Relaxed point defects in KBa3MgTa3N8 (P21/c)

Each is one defect in a periodic cell, named by the atoms that it adds and removes. Nearby atoms may have rearranged, and its site needn't be the most stable one. Unless it was free, the lattice is the bulk crystal's, which may come from another functional.

One Mg vacancy (Ba24K8Mg7N64Ta24, charge -1, atomic moments summing to 0.7 μB), loosely relaxed in r2SCAN:
127
Lattice="11.8548 0 -0.0008 0 11.9948 0 -0.2337 0 16.4497" pbc="T T T"
N 9.405 3.878 0.335
N 5.42 8.615 0.646
N 11.312 8.765 0.594
Ba 4.224 10.964 0.637
Ba 10.341 11.206 0.765
Ta 7.25 8.838 1.049
Ba 4.486 6.089 1.114
Mg 7.61 3.476 1.18
Ta 1.23 8.886 1.25
N 7.516 10.817 1.185
Ba 10.15 6.383 1.283
N 1.555 10.849 1.387
N 0.798 5.43 1.89
N 7.281 1.685 2.117
Ba 11.369 3.129 2.247
N 6.693 4.985 2.195
N 2.008 1.644 2.379
Ba 4.543 2.772 2.489
N 7.746 7.945 2.751
Ta 7.121 11.927 2.757
Ta 1.376 0.004 2.982
N 11.29 0.348 3.112
N 1.37 8.166 3.111
N 5.213 11.713 3.176
Ta 1.533 6.242 3.392
K 4.019 8.973 3.397
Ta 7.494 6.148 3.451
K 10.193 9.021 3.552
N 3.455 5.737 3.678
N 9.29 5.46 3.878
N 8.337 11.492 4.267
K 7.704 3.038 4.524
Ta 10.158 0.146 4.706
N 2.365 11.493 4.658
Ta 4.246 0.089 4.85
K 1.766 2.993 4.893
N 0.52 5.79 5.036
N 6.397 6.301 5.079
N 4.415 2.009 5.226
Ta 4.453 6.153 5.339
Ta 10.447 5.931 5.416
Ba 6.942 9.085 5.475
N 9.927 1.849 5.602
Ba 1.096 8.803 5.774
N 10.96 10.899 5.879
N 10.169 7.685 6.04
N 3.976 7.838 6.051
N 5.075 11.11 6.231
N 4.219 4.883 6.831
Ba 7.459 0.422 6.886
Ta 4.549 2.905 6.998
N 10.083 4.825 7.002
Mg 10.043 9.488 7.035
Ba 1.22 0.13 7.133
Ta 10.387 2.857 7.224
Mg 4.127 9.593 7.17
Ba 7.347 5.196 7.445
Ba 1.506 5.045 7.568
N 0.365 2.693 7.65
N 6.302 2.766 7.697
N 8.21 9.912 7.8
N 2.382 9.844 8.222
N 3.356 2.203 8.315
N 9.372 2.128 8.675
N 11.27 9.272 8.695
N 5.362 9.318 8.826
Ba 10.217 6.817 8.932
Ba 4.188 6.994 8.865
Ta 7.191 9.163 9.241
Mg 1.58 2.431 9.315
Mg 7.521 2.54 9.373
N 7.486 7.186 9.407
Ba 4.428 11.854 9.367
Ta 1.132 9.097 9.455
N 1.461 7.115 9.588
Ba 10.134 11.625 9.55
N 0.682 0.907 10.31
N 1.71 4.179 10.447
N 7.394 4.324 10.403
N 6.611 1.095 10.49
Ba 4.644 3.27 10.63
N 7.649 10.114 10.921
Ba 10.616 2.961 10.989
Ta 7.116 6.085 10.992
Ta 1.237 5.884 11.113
N 1.115 9.938 11.262
N 11.15 5.778 11.384
N 5.178 6.214 11.358
K 3.811 8.979 11.617
Ta 1.395 11.827 11.692
Ta 7.432 11.888 11.69
K 10.059 8.961 11.766
N 3.33 0.202 11.919
N 9.252 0.544 12.113
N 8.235 6.61 12.544
N 2.267 6.359 12.744
K 7.359 2.957 12.859
K 1.684 2.952 13.036
Ta 4.16 5.86 13.009
Ta 10.027 5.888 12.998
N 4.39 3.93 13.325
N 6.315 11.699 13.297
N 0.443 0.199 13.379
N 9.739 4.067 13.623
Ta 4.367 11.799 13.561
Ta 10.354 0.029 13.69
Ba 6.823 8.958 13.694
Ba 0.949 9.108 14.027
N 3.948 10.093 14.242
N 10.812 6.982 14.315
N 10.044 10.256 14.252
N 4.916 6.851 14.419
N 4.158 1.07 15.054
Ta 4.487 3.047 15.097
Ba 7.312 5.674 15.149
N 9.849 1.139 15.226
Ta 10.145 3.118 15.323
Mg 9.911 8.513 15.333
Mg 3.999 8.369 15.394
Ba 1.173 5.645 15.629
Ba 7.184 0.768 15.743
N 0.077 3.285 15.821
N 6.165 3.31 15.937
Ba 1.521 1.267 16.074
N 8.048 8.119 16.056
N 3.273 3.774 16.341
N 2.211 8.192 16.386

One Ta vacancy (Ba24K8Mg8N64Ta23, charge -5), loosely relaxed in r2SCAN:
127
Lattice="11.8548 0 -0.0008 0 11.9948 0 -0.2337 0 16.4497" pbc="T T T"
N 9.235 3.853 0.398
N 11.321 8.503 0.505
N 5.422 8.665 0.611
Ba 4.175 11.054 0.669
Ba 10.425 11.121 0.732
N 1.482 10.648 0.759
Mg 1.737 3.87 0.972
Ta 7.252 8.866 1.037
Ba 4.478 6.101 1.072
Ta 1.273 8.77 1.084
N 7.53 10.83 1.22
Mg 7.411 3.486 1.258
Ba 10.234 6.192 1.336
N 0.956 5.519 1.849
N 1.932 2.217 2.093
N 7.056 1.668 2.178
N 6.653 5.027 2.316
N 7.731 7.969 2.748
Ta 7.034 11.892 2.82
Ba 4.291 2.818 2.884
Ba 11.325 2.958 2.899
N 10.751 0.413 2.961
N 1.51 8.26 3.059
N 5.155 11.515 3.272
K 1.462 11.755 3.265
Ta 1.61 6.342 3.393
K 4.172 8.901 3.404
Ta 7.501 6.193 3.506
K 10.287 9.009 3.478
N 3.506 5.829 3.709
N 9.295 5.465 3.919
N 8.138 11.516 4.423
K 7.62 3.008 4.524
Ta 10.015 0.139 4.649
N 0.48 5.992 4.996
Ta 4.452 11.901 5.114
N 6.443 6.345 5.16
N 4.451 1.88 5.394
Ta 10.422 6.002 5.438
Ta 4.501 6.178 5.383
N 2.853 10.931 5.454
N 9.952 1.887 5.594
Ba 7.114 9.095 5.61
N 11.062 10.853 5.655
Ba 1.196 8.786 5.821
N 10.033 7.733 6.063
N 3.981 7.829 6.118
N 5.529 11.085 6.416
N 4.27 4.876 6.839
Ba 7.587 0.492 7.008
N 10.173 4.865 7.03
Mg 10.144 9.593 6.961
Mg 4.076 9.741 7.001
Ba 1.177 0.097 7.128
Ta 4.56 2.886 7.063
Ta 10.407 2.873 7.227
Ba 1.526 4.927 7.357
Ba 7.369 5.195 7.473
N 0.363 2.667 7.668
N 6.324 2.804 7.771
N 8.4 9.941 7.973
N 3.401 2.195 8.414
N 2.582 9.797 8.473
N 11.426 9.419 8.569
N 9.397 2.149 8.7
N 5.485 9.336 8.742
Ba 4.139 7.134 8.815
Ba 10.249 6.948 8.872
Mg 1.596 2.41 9.301
Ta 7.257 9.175 9.307
Mg 7.551 2.56 9.425
N 7.542 7.187 9.413
Ba 4.477 11.798 9.356
N 1.393 7.101 9.537
Ta 1.174 9.111 9.517
Ba 10.13 11.625 9.601
N 0.679 0.878 10.255
N 1.652 4.12 10.44
N 6.612 1.114 10.516
N 7.457 4.318 10.462
Ba 4.658 3.255 10.638
Ba 10.65 2.968 10.977
Ta 1.191 5.839 11.042
Ta 7.096 6.087 10.972
N 7.596 10.136 11.027
N 5.141 6.181 11.245
N 11.091 5.716 11.306
N 1.072 9.955 11.335
K 3.774 8.975 11.715
Ta 1.389 11.86 11.671
K 10.113 9.024 11.849
Ta 7.406 11.937 11.753
N 3.319 0.25 11.932
N 9.221 0.624 12.134
N 8.144 6.658 12.538
N 2.274 6.263 12.644
K 7.353 2.993 12.95
Ta 4.192 5.859 12.941
Ta 9.955 5.953 12.908
K 1.74 2.983 13.158
N 0.399 0.304 13.315
N 4.52 3.966 13.315
N 6.302 11.833 13.373
Ta 4.339 11.894 13.602
Ta 10.328 0.125 13.706
Ba 6.817 9.006 13.729
N 9.719 4.23 13.79
N 10.781 7.216 14.002
Ba 0.977 9.497 14.228
N 4.947 6.975 14.257
N 3.93 10.179 14.273
N 10.06 10.349 14.287
N 4.023 1.168 15.063
Ta 4.393 3.16 15.141
Ba 7.278 5.645 15.154
Ba 1.034 5.931 15.159
N 9.917 1.22 15.264
Mg 9.893 8.505 15.302
Mg 4.014 8.4 15.37
Ta 10.131 3.21 15.464
Ba 7.201 0.905 15.87
N 6.068 3.375 15.955
N 0.045 3.529 15.968
N 8.03 8.134 16.022
Ba 1.341 1.165 16.148
N 3.078 4.08 16.135
N 2.247 7.968 16.25

One Ta vacancy (Ba24K8Mg8N64Ta23, charge -4, atomic moments summing to 0.7 μB), loosely relaxed in r2SCAN:
127
Lattice="11.8548 0 -0.0008 0 11.9948 0 -0.2337 0 16.4497" pbc="T T T"
N 9.312 3.831 0.498
N 11.317 8.543 0.494
N 5.424 8.65 0.609
Ba 4.183 11.03 0.669
Ba 10.424 11.151 0.733
N 1.489 10.68 0.772
Mg 1.699 3.822 0.983
Ta 7.255 8.852 1.033
Ba 4.471 6.113 1.122
Ta 1.268 8.795 1.071
N 7.535 10.817 1.233
Mg 7.443 3.472 1.255
Ba 10.189 6.291 1.33
N 0.887 5.416 1.908
N 2.012 2.137 2.123
N 7.058 1.674 2.197
N 6.62 4.955 2.353
N 7.746 7.901 2.708
Ba 4.417 2.735 2.791
Ta 7.042 11.888 2.825
N 10.757 0.507 2.938
Ba 11.053 3.091 2.886
N 1.472 8.23 3.03
N 5.154 11.544 3.261
K 1.426 11.734 3.297
Ta 1.577 6.315 3.402
K 4.134 8.919 3.422
Ta 7.495 6.143 3.51
K 10.266 9.034 3.486
N 3.474 5.818 3.72
N 9.293 5.418 3.927
N 8.163 11.507 4.408
Ta 10.026 0.179 4.628
K 7.513 2.993 4.614
N 0.47 6.006 5.021
Ta 4.459 11.921 5.108
N 6.44 6.336 5.155
N 4.494 1.911 5.358
Ta 10.409 6.01 5.445
Ta 4.494 6.174 5.383
N 2.86 10.946 5.449
N 9.919 1.926 5.569
Ba 7.118 9.076 5.615
N 11.078 10.888 5.62
Ba 1.204 8.79 5.824
N 10.008 7.75 6.04
N 3.988 7.833 6.111
N 5.539 11.092 6.397
N 4.275 4.887 6.851
Mg 10.153 9.619 6.931
Ba 7.601 0.482 7.009
N 10.175 4.885 7.046
Mg 4.089 9.748 6.995
Ba 1.185 0.102 7.131
Ta 4.563 2.895 7.052
Ta 10.396 2.887 7.219
Ba 1.528 4.928 7.363
Ba 7.37 5.206 7.489
N 0.348 2.666 7.67
N 6.319 2.809 7.771
N 8.42 9.94 7.971
N 3.395 2.193 8.392
N 11.456 9.446 8.522
N 2.605 9.805 8.478
N 9.389 2.152 8.685
N 5.501 9.339 8.723
Ba 4.139 7.143 8.817
Ba 10.254 6.981 8.867
Mg 1.596 2.422 9.299
Ta 7.268 9.18 9.302
Mg 7.55 2.562 9.422
N 7.554 7.194 9.434
Ba 4.489 11.804 9.351
N 1.384 7.118 9.537
Ta 1.182 9.127 9.503
Ba 10.152 11.633 9.597
N 0.678 0.917 10.296
N 1.661 4.145 10.426
N 6.611 1.124 10.522
N 7.471 4.32 10.466
Ba 4.663 3.264 10.63
Ba 10.634 2.99 10.953
Ta 1.191 5.857 11.042
Ta 7.111 6.086 10.987
N 7.597 10.147 11.02
N 11.094 5.725 11.321
N 5.152 6.168 11.251
N 1.051 9.975 11.319
K 3.777 8.988 11.697
Ta 1.39 11.868 11.686
Ta 7.413 11.944 11.748
K 10.093 9.016 11.834
N 3.324 0.244 11.934
N 9.233 0.631 12.124
N 8.156 6.649 12.563
N 2.27 6.285 12.652
Ta 4.186 5.865 12.94
Ta 9.972 5.958 12.934
K 7.37 2.996 12.959
K 1.758 2.99 13.075
N 4.472 3.971 13.349
N 0.416 0.285 13.355
N 6.309 11.825 13.369
Ta 4.349 11.886 13.597
Ta 10.326 0.122 13.697
Ba 6.815 9.011 13.721
N 9.741 4.25 13.85
N 10.809 7.223 14.02
Ba 0.961 9.439 14.178
N 4.949 6.968 14.261
N 3.934 10.174 14.271
N 10.036 10.349 14.268
N 4.038 1.163 15.062
Ba 7.261 5.654 15.145
Ta 4.408 3.15 15.17
Ba 1.047 5.895 15.172
N 9.899 1.219 15.251
Mg 9.889 8.523 15.289
Mg 4.008 8.387 15.367
Ta 10.142 3.195 15.5
Ba 7.196 0.865 15.854
N 6.114 3.343 15.935
Ba 1.359 1.101 15.998
N 0.079 3.431 15.976
N 8.034 8.128 16.019
N 2.232 7.962 16.246
N 3.116 4.014 16.254

One interstitial N atom (Ba24K8Mg8N65Ta24, charge +1), loosely relaxed in r2SCAN:
129
Lattice="11.8548 0 -0.0008 0 11.9948 0 -0.2337 0 16.4497" pbc="T T T"
N 3.464 3.742 0.138
N 2.845 8.064 0.067
N 11.632 8.675 0.333
N 9.492 3.921 0.397
N 5.211 8.674 0.566
Ba 10.305 11.076 0.717
Ba 4.329 11.158 0.709
Ta 7.151 8.802 1.045
Mg 7.666 3.446 1.148
Mg 1.652 3.582 1.07
N 3.862 8.517 1.106
Ba 4.541 6.012 1.242
Ta 1.399 8.925 1.223
N 7.476 10.758 1.229
Ba 10.303 6.343 1.297
N 1.567 10.903 1.322
N 0.779 5.098 2.091
N 7.634 1.659 2.186
N 1.698 1.837 2.198
N 6.744 4.851 2.298
Ba 4.784 2.758 2.497
Ba 10.681 2.969 2.736
N 7.634 7.916 2.697
Ta 7.239 11.926 2.804
Ta 1.301 0.122 2.862
N 1.241 8.087 2.996
N 11.209 0.15 3.122
N 5.304 11.934 3.168
Ta 1.498 6.186 3.449
Ta 7.515 6.099 3.468
K 10.104 9.001 3.561
K 3.87 9.138 3.661
N 3.39 5.714 3.762
N 9.339 5.464 3.857
N 8.316 11.373 4.371
N 2.368 11.705 4.484
K 7.517 3.028 4.71
Ta 10.136 0.068 4.77
Ta 4.26 0.187 4.827
K 1.824 3.069 4.765
N 0.507 5.908 5.124
N 6.406 6.238 5.079
N 4.434 2.081 5.237
N 9.981 1.887 5.448
Ta 10.418 5.961 5.449
Ta 4.459 6.143 5.379
Ba 6.914 9.02 5.535
Ba 0.998 8.796 5.804
N 10.947 10.919 6.025
N 10.068 7.701 6.052
N 4.031 7.834 6.09
N 4.974 11.121 6.211
Ba 7.397 0.372 6.939
N 4.216 4.908 6.888
Ta 4.527 2.933 7.038
N 10.05 4.803 6.985
Ba 1.306 0.204 7.058
Mg 9.989 9.468 7.107
Ta 10.369 2.831 7.157
Mg 4.098 9.584 7.211
Ba 7.336 5.204 7.486
Ba 1.494 5.029 7.581
N 0.326 2.697 7.658
N 6.274 2.777 7.725
N 8.148 9.907 7.828
N 2.285 9.833 8.118
N 3.317 2.209 8.327
N 9.318 2.062 8.555
N 11.204 9.203 8.773
Ba 4.192 6.96 8.887
N 5.314 9.345 8.897
Ba 10.192 6.753 8.976
Mg 1.545 2.451 9.331
Ta 7.153 9.167 9.283
Mg 7.513 2.526 9.359
N 7.438 7.184 9.431
Ta 1.114 9.09 9.429
Ba 4.394 11.877 9.373
Ba 10.138 11.639 9.515
N 1.457 7.116 9.589
N 0.606 0.956 10.325
N 7.596 4.3 10.405
N 6.587 1.084 10.458
N 1.764 4.199 10.455
Ba 4.596 3.206 10.705
Ba 10.506 2.99 10.939
N 7.664 10.13 10.947
Ta 7.141 6.024 10.98
Ta 1.254 5.891 11.114
N 1.193 9.985 11.21
N 5.182 5.983 11.262
N 11.165 5.724 11.384
K 3.867 8.999 11.6
K 10.116 8.965 11.703
Ta 1.39 11.879 11.654
Ta 7.403 11.915 11.689
N 3.288 0.405 11.927
N 9.194 0.635 12.158
N 8.237 6.621 12.532
N 2.31 6.414 12.73
K 7.335 2.974 12.91
K 1.714 2.995 13.024
Ta 4.21 5.878 12.967
Ta 10.023 5.886 12.975
N 0.391 0.088 13.346
N 6.26 11.724 13.283
N 4.363 4.013 13.518
Ta 4.313 11.881 13.545
Ba 7.036 8.991 13.6
Ta 10.304 0.049 13.692
N 9.742 4.11 13.736
Ba 0.948 9.26 13.931
N 5.092 7.011 14.191
N 10.852 7.051 14.2
N 3.738 10.199 14.187
N 9.925 10.287 14.267
N 4.092 1.112 15.062
Ba 7.284 5.612 15.141
Mg 4.096 8.444 15.12
N 10.016 1.165 15.286
Ta 4.436 3.073 15.268
Ba 1.196 5.881 15.294
Mg 9.934 8.484 15.28
Ta 10.262 3.171 15.402
Ba 7.251 0.776 15.689
Ba 1.361 1.009 15.785
N 0.244 3.401 15.786
N 6.195 3.203 15.951
N 8.068 8.138 16.132

One interstitial N atom (Ba24K8Mg8N65Ta24, charge +3), loosely relaxed in r2SCAN:
129
Lattice="11.8548 0 -0.0008 0 11.9948 0 -0.2337 0 16.4497" pbc="T T T"
N 3.463 3.714 0.115
N 3.007 8.304 0.205
N 9.484 3.884 0.425
N 5.246 8.624 0.439
N 11.634 8.671 0.359
Ba 10.314 11.132 0.718
Ba 4.243 11.315 0.668
N 4.021 8.594 1.021
Mg 1.664 3.583 1.056
Ta 7.223 8.817 1.078
Mg 7.641 3.439 1.153
Ba 4.583 5.837 1.166
N 7.528 10.736 1.215
Ba 10.264 6.33 1.298
Ta 1.325 8.965 1.325
N 1.57 10.9 1.387
N 0.874 5.228 1.948
N 7.507 1.647 2.172
N 1.734 1.866 2.217
N 6.723 4.869 2.294
Ba 4.764 2.705 2.552
N 7.645 7.935 2.722
Ba 10.711 3.015 2.776
Ta 7.188 11.909 2.806
Ta 1.287 0.171 2.903
N 11.198 0.219 3.113
N 1.212 8.146 3.067
N 5.252 11.848 3.151
Ta 1.522 6.213 3.412
Ta 7.506 6.104 3.483
K 10.099 9.021 3.617
N 3.429 5.795 3.678
K 3.839 9.161 3.72
N 9.318 5.465 3.857
N 8.288 11.426 4.358
N 2.334 11.754 4.527
K 7.506 3.013 4.725
Ta 10.118 0.1 4.765
Ta 4.251 0.167 4.84
K 1.838 3.047 4.859
N 0.512 5.803 5.038
N 6.418 6.253 5.091
N 4.512 2.049 5.234
N 9.98 1.911 5.44
Ta 10.436 5.943 5.435
Ta 4.462 6.152 5.352
Ba 6.897 9.035 5.556
Ba 0.985 8.788 5.862
N 10.919 10.926 6.001
N 10.145 7.69 6.051
N 4.034 7.825 6.094
N 4.957 11.091 6.209
N 4.182 4.894 6.825
Ba 7.375 0.372 6.963
Ta 4.526 2.931 7.029
N 10.06 4.816 6.984
Ba 1.26 0.196 7.101
Mg 9.988 9.466 7.107
Ta 10.364 2.842 7.16
Mg 4.092 9.564 7.231
Ba 7.355 5.189 7.485
Ba 1.49 5.04 7.587
N 0.315 2.713 7.67
N 6.252 2.798 7.76
N 8.146 9.889 7.829
N 2.293 9.837 8.138
N 3.303 2.202 8.298
N 9.306 2.069 8.55
N 11.218 9.212 8.759
Ba 4.199 6.921 8.885
N 5.316 9.32 8.898
Ba 10.199 6.756 8.979
Mg 1.546 2.458 9.327
Ta 7.155 9.15 9.288
Mg 7.511 2.525 9.371
N 7.439 7.167 9.434
Ta 1.119 9.089 9.438
Ba 4.373 11.866 9.357
Ba 10.12 11.645 9.517
N 1.464 7.116 9.604
N 0.612 0.955 10.317
N 6.576 1.061 10.448
N 7.612 4.295 10.422
N 1.78 4.21 10.451
Ba 4.599 3.191 10.685
Ba 10.5 2.991 10.927
Ta 7.153 6.018 10.991
N 7.663 10.108 10.958
Ta 1.271 5.893 11.125
N 1.19 9.986 11.217
N 5.193 5.98 11.291
N 11.184 5.715 11.406
K 3.901 9.007 11.549
K 10.104 8.951 11.662
Ta 1.383 11.88 11.651
Ta 7.382 11.894 11.681
N 3.282 0.404 11.945
N 9.161 0.624 12.172
N 8.264 6.622 12.53
N 2.317 6.429 12.76
K 7.336 2.961 12.878
K 1.708 2.984 12.972
Ta 4.206 5.847 12.975
Ta 10.034 5.881 12.985
N 0.364 0.073 13.332
N 6.239 11.676 13.284
N 4.332 3.972 13.488
Ta 4.302 11.863 13.545
Ba 7.107 8.983 13.592
Ta 10.282 0.033 13.685
N 9.717 4.115 13.76
Ba 0.923 9.241 13.841
N 10.858 7.039 14.228
N 3.677 10.198 14.22
N 5.112 6.922 14.252
N 9.892 10.269 14.265
Mg 4.129 8.429 14.993
N 4.115 1.09 15.068
Ba 7.349 5.583 15.111
Ta 4.436 3.057 15.241
N 10.02 1.16 15.282
Ba 1.147 5.842 15.306
Mg 9.959 8.489 15.294
Ta 10.248 3.164 15.409
Ba 7.228 0.797 15.669
Ba 1.288 1.016 15.737
N 0.237 3.401 15.78
N 6.187 3.245 15.929
N 8.121 8.123 16.198

One interstitial N atom (Ba24K8Mg8N65Ta24, charge -1), loosely relaxed in r2SCAN:
129
Lattice="11.8548 0 -0.0008 0 11.9948 0 -0.2337 0 16.4497" pbc="T T T"
N 3.507 3.897 0.248
N 9.415 3.857 0.205
N 11.325 8.614 0.57
N 5.386 8.778 0.593
Ba 10.302 11.054 0.68
Ba 4.277 11.185 0.881
Mg 1.697 3.486 1.108
Mg 7.616 3.514 1.104
Ta 1.284 8.847 1.051
Ta 7.202 8.9 1.104
N 1.416 10.845 1.129
Ba 10.402 6.176 1.232
Ba 4.314 6.285 1.214
N 7.525 10.866 1.287
N 1.855 1.69 2.132
N 6.677 5.044 2.066
N 7.826 1.794 2.231
N 0.748 4.889 2.235
Ba 10.611 2.836 2.605
Ba 4.728 2.958 2.68
N 1.697 7.857 2.727
Ta 1.333 0.007 2.776
Ta 7.313 0.078 2.836
N 7.459 7.99 2.861
N 11.216 0.062 3.082
N 5.404 0.236 3.148
Ta 7.474 6.113 3.396
K 4.416 8.813 3.424
Ta 1.546 6.068 3.471
K 10.028 9.002 3.473
N 9.328 5.492 3.748
N 2.786 10.866 3.73
N 3.385 5.437 3.868
N 8.334 11.477 4.437
Ta 4.197 0.097 4.742
Ta 10.198 0.077 4.762
K 1.631 2.844 4.774
K 7.645 3.036 4.79
N 2.121 11.794 4.754
N 6.426 5.997 5.056
N 0.431 6.214 5.094
N 4.244 1.995 5.342
N 10.206 1.924 5.409
Ta 4.491 5.995 5.419
Ta 10.337 6.055 5.37
Ba 1.332 9.105 5.361
Ba 7.07 8.845 5.632
N 4.121 7.737 6.035
N 9.737 7.719 6.014
N 10.996 10.897 5.993
N 5.019 11.007 6.031
Ba 7.271 0.234 6.924
N 10.081 4.847 6.898
N 4.23 4.857 6.994
Ta 4.518 2.86 7.09
Ta 10.437 2.888 7.126
Mg 4.161 9.521 7.104
Mg 10.087 9.469 7.082
Ba 1.225 0.206 7.21
Ba 1.454 5.192 7.443
Ba 7.365 5.129 7.535
N 6.339 2.709 7.603
N 0.385 2.823 7.671
N 2.341 9.795 7.983
N 8.279 9.887 8.007
N 3.437 2.122 8.49
N 9.363 2.134 8.529
N 5.363 9.3 8.773
N 11.251 9.259 8.795
Ba 4.217 6.919 8.902
Ba 10.161 6.852 8.904
Mg 1.62 2.513 9.312
Mg 7.504 2.467 9.313
Ta 1.201 9.08 9.332
Ta 7.148 9.133 9.35
N 1.49 7.101 9.506
N 7.452 7.153 9.513
Ba 4.292 11.744 9.452
Ba 10.096 11.655 9.495
N 0.694 0.927 10.245
N 6.573 0.996 10.375
N 7.471 4.232 10.419
N 1.676 4.202 10.485
Ba 10.606 3.013 10.841
Ba 4.628 3.127 10.828
Ta 7.115 5.969 11.048
Ta 1.212 5.932 11.058
N 1.503 9.993 11.079
N 7.427 10.034 11.098
N 11.111 5.883 11.321
N 5.17 5.995 11.352
Ta 1.45 11.866 11.614
K 9.915 8.9 11.712
K 4.007 8.963 11.684
Ta 7.351 11.891 11.69
N 3.284 0.514 12.02
N 9.196 0.523 12.042
N 8.181 6.446 12.653
N 2.257 6.487 12.656
K 1.626 2.931 13.003
K 7.486 2.984 12.981
Ta 10.042 5.838 12.976
Ta 4.121 5.901 13.014
N 0.354 11.96 13.244
N 6.284 11.917 13.34
N 4.137 4.036 13.589
N 10.054 3.979 13.552
Ta 4.332 11.967 13.629
Ta 10.278 11.951 13.608
Ba 0.946 9.093 13.794
Ba 6.846 9.078 13.825
N 3.893 10.234 14.197
N 9.901 10.204 14.208
N 4.894 7.014 14.323
N 10.827 6.965 14.261
N 4.04 1.143 15.182
N 10.011 1.114 15.173
Ba 1.254 5.727 15.171
Ta 4.377 3.118 15.343
Ta 10.308 3.099 15.314
Ba 7.177 5.736 15.258
Mg 9.905 8.436 15.325
Mg 3.972 8.53 15.35
Ba 1.32 0.852 15.72
Ba 7.267 0.854 15.764
N 6.176 3.233 15.888
N 0.242 3.269 15.889
N 2.132 8.118 16.101
N 8.052 8.166 16.152

One interstitial N atom (Ba24K8Mg8N65Ta24, charge -3), loosely relaxed in r2SCAN:
129
Lattice="11.8548 0 -0.0008 0 11.9948 0 -0.2337 0 16.4497" pbc="T T T"
N 3.531 3.789 0.224
N 9.522 3.968 0.306
N 11.378 8.705 0.41
N 5.467 8.823 0.544
Ba 10.484 11.201 0.71
Ba 4.231 11.118 0.829
Mg 1.619 3.551 1.009
Mg 7.743 3.461 1.134
Ba 4.517 6.226 1.12
Ta 7.28 8.847 1.052
Ta 1.273 8.949 1.12
N 1.553 10.867 1.244
Ba 10.307 6.344 1.311
N 7.791 10.744 1.319
N 1.47 1.77 2.018
N 0.823 5.125 2.036
N 7.854 1.714 2.191
N 6.705 4.853 2.221
Ba 4.839 2.805 2.477
N 7.478 7.852 2.757
Ta 7.447 11.971 2.845
Ba 10.714 3.003 2.921
N 1.446 8.06 2.914
N 5.485 0.018 3.125
Ta 1.155 0.183 3.116
N 11.199 11.306 3.187
Ta 1.562 6.208 3.398
K 4.052 8.946 3.413
K 9.866 9.059 3.437
Ta 7.484 6.047 3.457
N 3.471 5.708 3.687
N 9.355 5.516 3.835
N 2.635 11.35 4.251
N 8.448 11.489 4.427
N 0.371 1.198 4.635
K 1.958 3.26 4.552
Ta 4.375 0.07 4.747
K 7.414 2.981 4.692
Ta 10.485 0.176 4.891
N 0.51 6.02 5.067
N 6.452 6.063 5.123
N 4.278 1.968 5.288
Ta 4.498 6.076 5.345
Ta 10.426 6.067 5.415
Ba 6.975 8.981 5.549
Ba 0.934 9.075 5.487
N 9.703 1.977 5.566
N 4.148 7.79 6.011
N 10.03 7.814 5.992
N 5.104 11.022 6.146
N 10.923 11.132 6.403
Ba 1.556 0.439 6.803
N 4.124 4.845 6.838
Ba 7.575 0.357 6.887
Ta 4.485 2.878 7.044
N 10.129 4.923 6.978
Mg 4.08 9.54 7.096
Ta 10.319 2.91 7.162
Mg 10.004 9.495 7.176
Ba 1.391 5.074 7.522
Ba 7.381 5.089 7.506
N 0.277 2.716 7.726
N 6.257 2.735 7.671
N 2.216 9.81 7.904
N 8.14 9.827 7.916
N 3.341 2.164 8.401
N 9.265 2.253 8.622
Ba 4.202 6.865 8.838
N 5.239 9.267 8.831
N 11.19 9.181 8.876
Ba 10.114 6.831 8.967
Mg 1.547 2.484 9.336
Ta 1.168 9.094 9.331
Ta 7.057 9.108 9.311
Ba 10.434 11.82 9.274
Mg 7.417 2.484 9.377
N 7.335 7.114 9.428
Ba 4.349 11.78 9.381
N 1.542 7.134 9.588
N 6.52 1.012 10.443
N 0.661 1.07 10.472
N 1.756 4.22 10.459
N 7.378 4.247 10.477
Ba 4.556 3.145 10.811
Ba 10.512 3.026 10.92
Ta 7.041 6.013 11.024
Ta 1.238 5.909 11.093
N 7.363 10.005 11.058
N 1.437 10.07 11.05
N 11.128 5.778 11.296
N 5.108 6.08 11.388
K 3.932 8.927 11.624
K 9.971 9.089 11.647
Ta 1.467 11.906 11.709
Ta 7.387 11.858 11.657
N 3.333 0.51 12.03
N 9.248 0.498 11.967
N 8.189 6.62 12.523
N 2.231 6.384 12.759
Ta 10.009 5.942 12.912
K 7.385 2.879 12.981
K 1.639 2.995 13.065
Ta 4.122 5.856 13.075
N 6.339 11.868 13.328
N 0.388 11.928 13.359
Ta 10.276 0.004 13.597
N 4.294 3.966 13.55
Ta 4.385 11.925 13.614
N 9.79 4.157 13.655
Ba 6.849 9.016 13.763
Ba 0.961 9.192 13.931
N 10.832 7.122 14.116
N 3.918 10.186 14.149
N 9.797 10.286 14.196
N 4.905 6.928 14.409
N 9.928 1.23 15.094
Ba 7.32 5.611 15.132
N 4.108 1.088 15.184
Ta 4.444 3.063 15.326
Ta 10.288 3.194 15.321
Ba 1.111 5.922 15.313
Mg 9.872 8.515 15.274
Mg 4.02 8.513 15.355
N 0.281 3.375 15.671
Ba 7.281 0.725 15.805
Ba 1.35 0.905 15.865
N 6.222 3.186 15.95
N 8.069 8.021 16.094
N 2.252 8.195 16.275
